Relaxed point defects in BaIr2In9 (P6/mmm)

Each is one defect in a periodic cell, named by the atoms that it adds and removes. Nearby atoms may have rearranged, and its site needn't be the most stable one. Unless it was free, the lattice is the bulk crystal's, which may come from another functional.

One In vacancy (Ba4In35Ir8), relaxed in r2SCAN:
47
Lattice="-8.9196 0 -4.3304 4.4598 7.7246 -4.3304 0 0 -17.3217" pbc="T T T"
Ir -4.504 2.634 -21.667
Ir -0.007 5.184 -21.663
In -2.246 3.885 -21.636
In -6.172 1.513 -19.485
In -2.831 1.656 -19.485
In 0 3.229 -19.499
In -1.728 6.129 -19.473
In 1.686 6.097 -19.47
In -4.459 4.526 -19.437
Ir -0.015 5.234 -17.452
In -4.471 0.047 -17.28
Ir -4.468 2.645 -17.33
Ba -4.441 7.679 -17.329
Ba 4.415 7.674 -17.282
In -2.039 3.654 -17.121
In 2.007 3.665 -17.062
In -2.745 1.528 -15.159
In -6.121 1.664 -15.162
In -4.467 4.521 -15.219
In -1.596 6.027 -15.165
In 1.605 6.051 -15.15
In -2.018 3.676 -13.228
In 2.021 3.65 -13.213
In -4.489 0.064 -12.983
Ir -4.416 2.639 -12.976
In -6.655 3.913 -12.997
Ba -4.403 7.66 -13.01
Ir 0.008 5.235 -12.847
In -4.382 4.523 -10.875
In -6.139 1.618 -10.828
In -2.758 1.627 -10.826
In 0.001 3.241 -10.809
In -1.691 6.148 -10.834
In 1.727 6.142 -10.846
In -4.46 0.056 -8.684
Ir -4.457 2.623 -8.652
Ir 0.015 5.186 -8.651
In -2.238 3.92 -8.641
In -2.774 1.637 -6.494
In -6.16 1.656 -6.489
In 0.006 3.229 -6.501
In -1.666 6.127 -6.487
In 1.687 6.172 -6.5
In -4.527 4.533 -6.44
In -4.441 0.046 -4.358
In 2.243 3.918 -4.374
Ba 4.445 7.704 -4.347
